Relaxed surfaces of AuPt3Pb4 (P-3m1)

Miller indices refer to the conventional cell with roughly a = 4.3 Å, c = 11.2 Å. A slab's termination, or an adsorbate's site, needn't be the most stable one. Unless it was free, the lattice is the bulk crystal's, which may come from another functional.

A (10-10) slab (3 Au, 12 Pb and 9 Pt atoms), relaxed in r2SCAN:
24
Lattice="4.4104 0 0 0 11.033 0 0 0 24.6054" pbc="T T F"
Pb 0 9.425 7.284
Pb 0 4.219 7.4
Au 2.205 0.031 8.474
Pt 2.205 2.808 8.59
Pt 2.205 5.566 8.622
Pt 2.205 8.256 8.579
Pb 0 1.468 9.693
Pb 0 6.896 9.806
Pb 2.205 4.159 11.052
Pb 2.205 9.515 11.06
Pt 0 2.775 12.246
Au 0 0 12.303
Pt 0 5.517 12.303
Pt 0 8.258 12.359
Pb 2.205 1.518 13.546
Pb 2.205 6.874 13.554
Pb 0 4.137 14.799
Pb 0 9.565 14.913
Pt 2.205 2.777 16.027
Pt 2.205 5.467 15.984
Pt 2.205 8.225 16.016
Au 2.205 11.002 16.132
Pb 0 6.814 17.205
Pb 0 1.608 17.321

A (10-11) slab (6 Au, 24 Pb and 18 Pt atoms), relaxed in r2SCAN:
48
Lattice="8.8208 0 0 2.2052 11.6754 0 0 0 25.248" pbc="T T F"
Pb 2.167 4.44 7.591
Pb 6.638 4.425 7.597
Au 11.002 11.553 8.036
Pt 4.399 2.768 8.286
Pt 8.801 2.61 8.36
Pb 6.411 1.041 8.839
Pb 2.368 1.062 8.826
Pb 2.176 8.911 8.818
Pb 6.647 9.13 8.935
Pt 8.815 5.194 9.217
Pt 4.405 5.285 9.191
Pt 4.425 7.803 10.006
Pt 8.816 7.753 10.097
Au 4.469 10.449 10.599
Au 8.785 10.419 10.639
Pb 6.617 6.125 10.748
Pb 2.199 6.065 10.778
Pb 8.82 3.031 11.064
Pb 4.41 3.103 11.062
Pt 2.231 1.34 11.672
Pt 6.593 1.33 11.675
Pb 2.214 11.312 12.362
Pb 6.615 11.322 12.46
Pt 6.622 3.985 12.591
Pt 2.198 3.942 12.657
Pb 4.411 8.28 12.788
Pb 8.812 8.29 12.886
Pt 2.228 6.597 13.573
Pt 6.59 6.587 13.576
Pb 4.41 4.824 14.186
Pb 8.822 4.895 14.184
Pb 2.204 1.802 14.5
Pb 6.622 1.862 14.47
Au 2.241 9.183 14.609
Au 6.557 9.153 14.649
Pt 4.395 0.124 15.243
Pt 8.826 0.173 15.151
Pt 8.826 2.733 16.031
Pt 4.416 2.642 16.057
Pb 4.379 10.472 16.313
Pb 2.409 6.886 16.409
Pb 6.453 6.865 16.422
Pb 8.85 10.691 16.43
Pt 8.841 5.317 16.888
Pt 4.422 5.159 16.962
Au 8.845 8.049 17.212
Pb 2.183 3.502 17.651
Pb 6.654 3.487 17.657

A (11-20) slab (5 Au, 20 Pb and 15 Pt atoms), relaxed in r2SCAN:
40
Lattice="7.639 0 0 0 11.033 0 0 0 23.2408" pbc="T T F"
Pb 2.47 1.566 7.097
Pb 5.169 9.467 7.097
Pb 5.199 4.186 7.21
Pb 2.44 6.847 7.21
Au 0 0 7.37
Pt 0.025 2.794 7.469
Pt 0 5.517 7.499
Pt 7.614 8.239 7.469
Au 3.82 0 9.21
Pt 3.792 2.779 9.29
Pt 3.82 5.517 9.336
Pt 3.847 8.254 9.29
Pb 6.309 1.525 9.471
Pb 1.327 4.163 9.504
Pb 6.312 6.87 9.504
Pb 1.33 9.508 9.471
Au 0 0 11.62
Pb 2.614 1.488 11.62
Pt 0.037 2.767 11.62
Pb 5.062 4.15 11.62
Pt 0 5.517 11.62
Pb 2.577 6.883 11.62
Pt 7.602 8.266 11.62
Pb 5.025 9.545 11.62
Pb 1.327 4.163 13.737
Pb 6.312 6.87 13.737
Pb 6.309 1.525 13.77
Pb 1.33 9.508 13.77
Pt 3.82 5.517 13.905
Au 3.82 0 14.031
Pt 3.792 2.779 13.951
Pt 3.847 8.254 13.951
Pt 0 5.517 15.741
Pt 0.025 2.794 15.771
Pt 7.614 8.239 15.771
Au 0 0 15.871
Pb 5.199 4.186 16.031
Pb 2.44 6.847 16.031
Pb 2.47 1.566 16.143
Pb 5.169 9.467 16.143

A (11-21) slab (10 Au, 40 Pb and 30 Pt atoms), relaxed in r2SCAN:
80
Lattice="11.8819 0 0 -4.9112 14.4672 0 0 0 25.2321" pbc="T T F"
Pb -2.453 12.533 7.437
Pb -0.439 5.531 7.643
Au -4.728 14.183 7.621
Pt 2.611 0.845 8.038
Pb 3.059 3.673 8.054
Pt 0.19 8.133 8.077
Pb 0.71 10.93 8.082
Pb 4.668 7.086 8.515
Pb 2.161 14.34 8.527
Pt 5.05 1.775 8.601
Pt 2.661 8.996 8.612
Pb 7.854 5.375 8.798
Pb 5.265 12.545 8.758
Pt 7.553 2.638 9.096
Pt 5.152 9.843 9.064
Au 7.703 10.853 9.278
Au 10.112 3.629 9.384
Pb -1.985 8.739 9.536
Pb 0.507 1.641 9.703
Pt 0.911 4.412 9.823
Pt -1.511 11.508 9.858
Pb 1.435 7.169 10.325
Pb -1.056 14.362 10.29
Pt 3.477 5.223 10.407
Pt 1.014 12.457 10.442
Pb 5.516 3.295 10.842
Pt 6.023 6.113 10.835
Pt 3.563 13.375 10.842
Pb 3.09 10.542 10.85
Pb 8.889 1.679 11.279
Au 8.62 6.859 11.341
Pb 6.438 8.9 11.264
Au 6.164 14.073 11.373
Pb -3.497 12.207 11.834
Pb -1.048 5.019 11.88
Pt -0.746 7.861 12.032
Pt 1.714 0.587 12.06
Pb 2.169 3.455 12.34
Pb -0.291 10.674 12.345
Pt 4.307 1.444 12.604
Pt 1.845 8.712 12.628
Pb 3.984 6.7 12.892
Pb 1.532 13.948 12.888
Pt 6.898 2.295 13.2
Pt 4.438 9.569 13.172
Pb 7.2 5.137 13.352
Pb 4.738 12.416 13.398
Au 9.414 3.297 13.891
Au 6.959 10.55 13.859
Pb -0.285 1.256 13.969
Pb -2.737 8.477 13.954
Pt 0.129 4.043 14.397
Pb 0.636 6.861 14.39
Pt -2.322 11.247 14.39
Pb -1.849 14.081 14.382
Pt 2.675 4.932 14.825
Pt 0.227 12.166 14.79
Pb 4.718 2.987 14.907
Pb 2.297 10.261 14.942
Pt 5.241 5.744 15.409
Pt 2.752 13.115 15.374
Pb 5.645 8.514 15.529
Pb 8.137 1.417 15.696
Au 7.922 6.527 15.848
Au 5.42 13.769 15.955
Pt -1.401 7.518 16.136
Pt 1 0.313 16.168
Pb 10.18 4.78 16.434
Pb -4.024 12.077 16.474
Pt 3.491 1.159 16.621
Pt 1.102 8.381 16.631
Pb 1.484 3.07 16.717
Pb -0.92 10.283 16.705
Pt 5.962 2.023 17.155
Pb 3.093 6.483 17.178
Pt 3.542 9.311 17.194
Pb 0.531 13.693 17.15
Pb 6.592 4.624 17.589
Au 5.969 10.439 17.611
Pb 3.694 12.089 17.795
